Relaxed surfaces of Ag3BO3 (R-3c)

Miller indices refer to the conventional cell with roughly a = 9.9 Å, c = 13.5 Å. A slab's termination, or an adsorbate's site, needn't be the most stable one. Unless it was free, the lattice is the bulk crystal's, which may come from another functional.

A (01-12) slab (36 Ag, 12 B and 36 O atoms), relaxed in r2SCAN+rVV10:
84
Lattice="7.1849 0 0 0 10.0016 0 0 0 28.7614" pbc="T T F"
O 3.21 0.539 7.607
O 6.802 4.462 7.607
Ag 2.655 2.491 7.929
Ag 6.247 2.509 7.929
B 0.785 5.086 7.894
O 0.841 6.466 7.933
O 4.434 8.536 7.933
B 4.378 9.916 7.894
Ag 0.867 0.144 8.092
Ag 4.46 4.857 8.092
Ag 2.671 7.446 8.082
Ag 6.264 7.556 8.082
O 5.588 0.562 8.195
O 1.996 4.439 8.195
O 5.141 5.718 10.082
O 1.549 9.285 10.082
Ag 6.074 0.103 10.326
Ag 2.482 4.898 10.326
Ag 0.658 2.477 10.514
Ag 4.25 2.524 10.514
B 2.549 0.035 10.619
O 2.462 1.417 10.582
O 6.055 3.584 10.582
B 6.142 4.965 10.619
Ag 0.735 7.442 10.641
Ag 4.327 7.561 10.641
O 0.088 5.51 11.19
O 3.68 9.492 11.19
O 3.015 5.533 12.35
O 6.608 9.47 12.35
B 0.473 0.032 13.031
B 4.066 4.969 13.031
Ag 2.336 7.447 12.978
Ag 5.928 7.556 12.978
Ag 4.158 0.071 13.22
O 0.521 1.402 13.183
Ag 2.35 2.449 13.227
Ag 5.942 2.552 13.227
O 4.114 3.599 13.183
Ag 0.565 4.93 13.22
O 5.061 5.727 13.601
O 1.468 9.275 13.601
O 4.822 0.726 15.16
O 1.229 4.275 15.16
Ag 5.725 5.071 15.541
Ag 0.348 7.45 15.534
Ag 3.941 7.553 15.534
Ag 2.133 9.931 15.541
O 2.177 6.403 15.578
O 5.769 8.6 15.578
B 2.225 5.033 15.73
B 5.817 9.97 15.73
Ag 0.362 2.446 15.784
Ag 3.955 2.555 15.784
O 6.867 0.532 16.411
O 3.275 4.469 16.411
O 2.61 0.51 17.571
O 6.203 4.491 17.571
Ag 1.963 2.441 18.121
Ag 5.555 2.56 18.121
B 0.148 5.036 18.143
B 3.741 9.966 18.143
O 0.235 6.418 18.18
Ag 2.04 7.477 18.247
Ag 5.632 7.525 18.247
O 3.828 8.585 18.18
Ag 3.809 5.104 18.435
Ag 0.216 9.899 18.435
O 4.741 0.717 18.679
O 1.149 4.284 18.679
O 4.295 5.563 20.566
O 0.702 9.44 20.566
Ag 0.027 2.445 20.679
Ag 3.619 2.556 20.679
Ag 1.831 5.145 20.67
Ag 5.423 9.858 20.67
O 1.857 1.466 20.828
O 5.449 3.535 20.828
Ag 0.043 7.492 20.833
Ag 3.636 7.51 20.833
B 1.913 0.085 20.867
B 5.505 4.916 20.867
O 6.673 5.54 21.155
O 3.081 9.462 21.155

A (01-12) slab (36 Ag, 12 B and 36 O atoms), relaxed in r2SCAN+rVV10:
84
Lattice="7.1849 0 0 0 10.0016 0 0 0 28.6317" pbc="T T F"
O 2.756 1.461 7.497
O 6.349 3.54 7.497
Ag 0.983 2.541 7.615
Ag 4.576 2.459 7.615
O 5.074 5.52 7.742
O 1.481 9.483 7.742
B 2.688 0.102 7.783
B 6.281 4.899 7.783
Ag 6.381 0.269 8.037
Ag 2.788 4.732 8.037
O 0.317 5.499 8.119
Ag 0.908 7.512 8.075
Ag 4.5 7.491 8.075
O 3.909 9.504 8.119
O 3.238 5.607 10.122
O 6.831 9.395 10.122
Ag 4.302 0.08 10.238
Ag 0.709 4.921 10.238
Ag 2.583 2.532 10.349
Ag 6.176 2.469 10.349
O 0.809 1.425 10.351
O 4.401 3.576 10.351
B 0.778 0.048 10.509
B 4.37 4.952 10.509
Ag 2.59 7.547 10.489
Ag 6.183 7.456 10.489
O 5.469 5.569 11.067
O 1.876 9.434 11.067
O 4.786 0.687 12.292
O 1.194 4.313 12.292
B 2.183 5.012 12.938
B 5.776 9.99 12.938
Ag 0.436 2.489 13.016
Ag 4.029 2.512 13.016
O 2.138 6.39 12.99
Ag 0.377 7.547 13.047
Ag 3.97 7.455 13.047
O 5.731 8.613 12.99
Ag 5.874 5.088 13.122
Ag 2.282 9.915 13.122
O 6.829 0.621 13.559
O 3.237 4.379 13.559
O 2.83 0.621 15.073
O 6.423 4.379 15.073
Ag 3.785 5.088 15.51
Ag 0.192 9.915 15.51
Ag 2.038 2.489 15.616
Ag 5.63 2.512 15.616
O 0.336 6.39 15.641
Ag 2.097 7.547 15.584
Ag 5.69 7.455 15.584
O 3.928 8.613 15.641
B 0.291 5.012 15.694
B 3.884 9.99 15.694
O 4.873 0.687 16.34
O 1.281 4.313 16.34
O 4.19 5.569 17.565
O 0.598 9.434 17.565
B 1.697 0.048 18.123
B 5.289 4.952 18.123
Ag 3.477 7.456 18.143
Ag 7.069 7.547 18.143
O 1.665 1.425 18.281
Ag 3.483 2.469 18.283
Ag 7.076 2.532 18.283
O 5.258 3.576 18.281
Ag 5.357 0.08 18.393
Ag 1.765 4.921 18.393
O 6.421 5.607 18.509
O 2.829 9.395 18.509
O 2.157 5.499 20.513
O 5.75 9.504 20.513
Ag 3.279 0.269 20.595
Ag 6.871 4.732 20.595
Ag 1.567 7.512 20.557
Ag 5.159 7.491 20.557
B 6.971 0.102 20.849
B 3.379 4.899 20.849
O 4.585 5.52 20.89
O 0.993 9.483 20.89
Ag 1.491 2.541 21.017
Ag 5.084 2.459 21.017
O 6.903 1.461 21.135
O 3.31 3.54 21.135

A (10-14) slab (48 Ag, 16 B and 48 O atoms), relaxed in r2SCAN+rVV10 with the first 36 atoms held:
112
Lattice="10.0016 0 0 0 12.3148 0 0 0 27.1991" pbc="T T F"
Ag 7.522 1.025 12.018
Ag 2.48 7.183 12.018
Ag 2.576 0.868 12.076
Ag 7.425 4.106 12.116
Ag 7.425 7.026 12.076
Ag 2.576 10.264 12.116
Ag 2.48 3.949 12.174
Ag 7.522 10.107 12.174
O 0.791 1.021 13.214
O 5.579 4.212 13.162
O 9.21 7.179 13.214
O 4.423 10.369 13.162
Ag 5.097 0.011 13.632
O 8.632 0.083 13.562
O 3.631 2.927 13.637
Ag 0.097 2.998 13.567
B 5.001 3.046 13.606
B 0 6.12 13.593
O 1.369 6.24 13.562
Ag 4.904 6.169 13.632
O 6.37 9.084 13.637
B 5.001 9.204 13.606
Ag 9.905 9.155 13.567
B 0 12.278 13.593
O 5.792 1.988 13.985
O 9.424 4.955 14.038
O 4.209 8.145 13.985
O 0.578 11.112 14.038
Ag 2.521 5.217 15.025
Ag 7.481 11.375 15.025
Ag 7.577 2.141 15.123
Ag 7.577 5.06 15.083
Ag 2.424 8.298 15.123
Ag 2.424 11.218 15.083
Ag 2.521 1.984 15.181
Ag 7.481 8.141 15.181
O 0.767 5.599 7.68
O 9.235 11.756 7.68
Ag 9.99 1.345 7.798
Ag 0.012 7.502 7.798
O 0.697 3.261 7.915
B 0.007 4.467 7.867
O 9.305 9.418 7.915
B 9.995 10.624 7.867
O 8.637 4.5 7.968
O 1.365 10.657 7.968
Ag 7.581 6.152 9.025
Ag 2.421 12.309 9.025
Ag 7.682 0.15 9.083
Ag 2.401 3.017 9.103
Ag 7.556 3.078 9.093
Ag 2.32 6.307 9.083
Ag 2.445 9.235 9.093
Ag 7.601 9.175 9.103
O 4.339 2.899 9.94
O 5.663 9.057 9.94
O 6.349 1.63 10.21
B 4.966 1.719 10.215
O 3.652 7.788 10.21
B 5.036 7.877 10.215
Ag 5.089 4.809 10.306
Ag 4.912 10.967 10.306
O 4.183 0.612 10.513
O 5.818 6.77 10.513
O 0.654 0.005 10.573
O 9.347 6.163 10.573
Ag 9.917 1.941 10.664
O 1.377 4.901 10.715
Ag 0.085 8.099 10.664
O 8.624 11.059 10.715
B 0.011 5.002 10.8
B 9.99 11.159 10.8
O 9.256 3.88 11.128
O 0.746 10.037 11.128
O 5.747 5.287 16.072
O 4.255 11.444 16.072
B 4.989 4.165 16.399
B 5.012 10.323 16.399
Ag 4.916 1.068 16.535
O 3.623 4.266 16.484
Ag 5.086 7.226 16.535
O 6.378 10.423 16.484
O 5.655 3.004 16.626
O 4.347 9.161 16.626
O 9.184 2.397 16.686
O 0.817 8.555 16.686
Ag 9.913 4.357 16.893
Ag 0.089 10.515 16.893
B 9.967 1.29 16.985
O 1.349 1.379 16.989
B 0.035 7.447 16.985
O 8.653 7.536 16.989
O 9.34 0.11 17.259
O 0.662 6.267 17.259
Ag 2.681 2.859 18.116
Ag 2.6 6.149 18.096
Ag 7.446 6.089 18.106
Ag 7.32 9.017 18.116
Ag 2.556 12.246 18.106
Ag 7.401 12.307 18.096
Ag 7.422 3.015 18.175
Ag 2.58 9.173 18.175
O 6.366 4.667 19.231
O 3.636 10.824 19.231
B 4.994 4.7 19.332
O 4.304 5.906 19.284
B 5.008 10.857 19.332
O 5.698 12.063 19.284
Ag 4.989 1.665 19.401
Ag 5.013 7.822 19.401
O 4.234 3.568 19.52
O 5.768 9.726 19.52

A (01-15) slab (60 Ag, 20 B and 60 O atoms), relaxed in r2SCAN+rVV10 with the first 54 atoms held:
140
Lattice="10.0016 0 0 5.0008 15.0559 0 0 0 27.3455" pbc="T T F"
B 10.002 1.364 11.514
Ag 7.522 9.002 11.537
O 8.632 1.249 11.561
Ag 5.097 1.348 11.574
Ag 12.578 8.842 11.584
O 0.791 0.289 11.845
O 4.209 11.658 11.811
Ag 7.481 2.945 12.119
Ag 2.424 3.105 12.072
B 5.001 10.583 12.142
Ag 9.905 10.599 12.082
O 6.37 10.698 12.095
O 4.423 5.939 12.401
O 4.423 9.384 12.485
B 5.001 4.739 12.744
O 6.37 4.625 12.79
Ag 9.905 4.724 12.804
Ag 12.426 12.217 12.814
Ag 7.481 12.378 12.767
O 10.793 15.033 13.041
O 4.209 3.665 13.075
Ag 7.522 6.32 13.349
Ag 2.576 6.481 13.302
Ag 5.097 13.974 13.312
O 8.632 14.074 13.325
B 10.002 13.959 13.372
O 10.58 9.314 13.631
O 10.58 12.759 13.715
Ag 7.577 0.537 14.044
Ag 2.521 0.697 13.996
O 8.632 8 14.02
Ag 5.097 8.099 14.034
B 10.002 8.115 13.974
O 9.21 3.353 14.271
O 10.793 7.04 14.305
Ag 4.904 2.294 14.542
Ag 12.426 9.856 14.531
B 10.002 2.278 14.602
O 1.369 2.393 14.555
Ag 7.481 9.696 14.579
O 9.424 1.079 14.944
O 4.423 12.69 14.861
Ag 2.48 4.073 15.226
B 5.001 11.49 15.204
Ag 7.425 3.912 15.274
O 6.37 11.375 15.25
Ag 9.905 11.475 15.264
O 5.792 6.728 15.501
O 4.209 10.416 15.534
B 5.001 5.654 15.831
Ag 10.098 5.669 15.771
O 3.631 5.768 15.785
Ag 7.522 13.071 15.809
Ag 12.578 13.231 15.761
Ag 10.856 3.764 7.709
O 11.018 5.956 7.842
O 9.409 7.703 7.978
O 0.63 1.626 8.105
B 9.717 6.359 8.132
O 8.407 0.726 8.317
B 9.778 0.569 8.364
Ag 12.159 7.699 8.365
O 8.794 5.429 8.542
Ag 7.433 8.087 8.471
O 5.323 14.374 8.636
Ag 11.445 14.859 8.59
Ag 4.652 6.357 8.653
Ag 7.405 14.037 8.678
O 5.395 8.341 8.839
O 3.293 9.441 8.871
B 4.672 9.548 8.883
O 3.874 4.44 8.978
O 5.287 10.74 8.986
Ag 2.456 1.858 9.116
Ag 7.415 2.41 9.081
O 9.503 13.841 9.135
Ag 9.699 9.64 9.17
B 4.799 3.575 9.521
Ag 7.245 11.175 9.506
O 6.103 3.93 9.703
Ag 12.34 11.117 9.674
O 4.387 2.286 9.834
B 9.972 12.802 9.899
Ag 9.493 4.021 10.023
Ag 2.289 5.301 10.146
Ag 4.773 12.944 10.127
Ag 7.215 5.76 10.247
O 9.179 11.715 10.263
O 11.287 12.819 10.34
O 10.737 8.343 10.749
B 10.015 7.229 11.077
Ag 5.184 7.489 11.07
Ag 12.573 14.494 11.074
O 10.574 2.57 11.19
O 8.638 7.269 11.17
Ag 7.831 14.947 11.166
O 10.673 6.041 11.344
O 5.672 0.977 16.001
O 5.573 4.447 16.155
Ag 7.831 7.126 16.18
O 8.638 14.804 16.175
Ag 2.572 7.579 16.271
Ag 5.184 14.584 16.275
B 10.015 14.844 16.268
O 10.737 13.731 16.597
O 11.287 9.254 17.006
Ag 2.215 1.257 17.098
O 9.179 10.359 17.082
Ag 7.29 1.717 17.2
Ag 4.773 9.129 17.219
Ag 4.493 2.996 17.322
B 9.972 9.271 17.446
O 9.388 4.732 17.511
O 1.102 3.087 17.643
Ag 12.34 10.956 17.672
B 9.799 3.442 17.824
Ag 7.245 10.898 17.839
Ag 7.457 5.159 18.23
O 9.503 8.233 18.211
Ag 9.699 12.434 18.176
Ag 2.414 4.608 18.264
O 8.875 2.577 18.367
O 5.287 11.333 18.36
B 4.672 12.525 18.463
O 13.294 12.632 18.475
O 5.395 13.733 18.506
Ag 9.653 0.661 18.693
O 5.323 7.7 18.709
Ag 7.405 8.036 18.668
O 3.794 1.589 18.804
Ag 11.445 7.214 18.756
Ag 7.433 13.986 18.874
O 3.406 6.291 19.029
B 4.777 6.449 18.982
Ag 12.159 14.375 18.981
B 4.716 0.659 19.214
O 5.631 5.392 19.241
O 9.409 14.37 19.367
O 6.017 1.062 19.504
Ag 5.856 3.253 19.636

A (0001) slab (36 Ag, 12 B and 36 O atoms), relaxed in r2SCAN+rVV10 with the first 42 atoms held:
84
Lattice="10.0016 0 0 -5.0008 8.6616 0 0 0 28.3085" pbc="T T F"
Ag 7.425 1.376 11.529
Ag 2.48 1.543 11.529
O 0.791 4.65 11.487
O -1.369 5.651 11.487
Ag 5.097 5.742 11.529
B 0 5.774 11.475
O 0.578 7.022 11.487
O 5.579 1.64 12.546
Ag 0.097 2.919 12.505
O 3.631 3.01 12.546
O 5.792 4.011 12.546
Ag -2.521 7.118 12.505
Ag 2.424 7.286 12.505
B 5.001 2.887 12.558
B 0 0 13.613
O -0.578 1.247 13.625
O 4.209 7.537 13.625
O -3.631 8.538 13.625
Ag -2.424 4.263 13.666
Ag 2.521 4.43 13.666
Ag -0.097 8.63 13.666
Ag 2.521 1.344 14.642
Ag 7.577 1.511 14.642
Ag 4.904 5.806 14.642
O -0.578 4.527 14.683
B 0 5.774 14.695
O 1.369 5.898 14.683
O -0.791 6.899 14.683
O 5.792 1.763 15.763
O 3.631 2.764 15.763
Ag 0.097 2.855 15.804
B 5.001 2.887 15.751
O 5.579 4.135 15.763
Ag -2.576 7.15 15.804
Ag 2.48 7.318 15.804
B 0 0 16.833
Ag 5.097 0.032 16.78
O 8.632 0.123 16.821
O 0.791 1.124 16.821
Ag 2.48 4.231 16.78
Ag 7.425 4.398 16.78
O 5.579 7.414 16.821
B 0 0 7.794
O 0.483 1.298 7.783
O -4.118 7.595 7.783
O 3.635 8.431 7.783
Ag 2.449 1.428 8.419
Ag 7.54 1.407 8.419
Ag 5.013 5.826 8.419
O 4.411 1.642 9.121
B 5.001 2.887 9.135
O 6.374 3 9.121
O 4.217 4.02 9.121
Ag 0.207 2.828 9.459
Ag -2.655 7.069 9.459
Ag 2.448 7.427 9.459
Ag 4.957 0.013 10.316
Ag 7.512 4.286 10.316
Ag 2.534 4.362 10.316
B 0 0 10.711
O 1.372 0.012 10.708
O 9.305 1.182 10.708
O 4.325 7.468 10.708
O -0.696 4.592 17.601
B 0 5.774 17.597
O 1.372 5.763 17.601
O -0.676 6.969 17.601
Ag 2.534 1.412 17.992
Ag 7.512 1.489 17.992
Ag 4.957 5.761 17.992
Ag 0.207 2.946 18.85
Ag -2.553 7.01 18.85
Ag 2.346 7.368 18.85
O 4.217 1.754 19.188
O 6.374 2.775 19.188
B 5.001 2.887 19.174
O 4.411 4.133 19.188
Ag 2.449 4.347 19.889
Ag -2.461 4.367 19.889
Ag 0.012 8.61 19.889
O 0.483 4.477 20.526
B 0 5.774 20.515
O -1.365 6.005 20.526
O 0.882 6.842 20.526
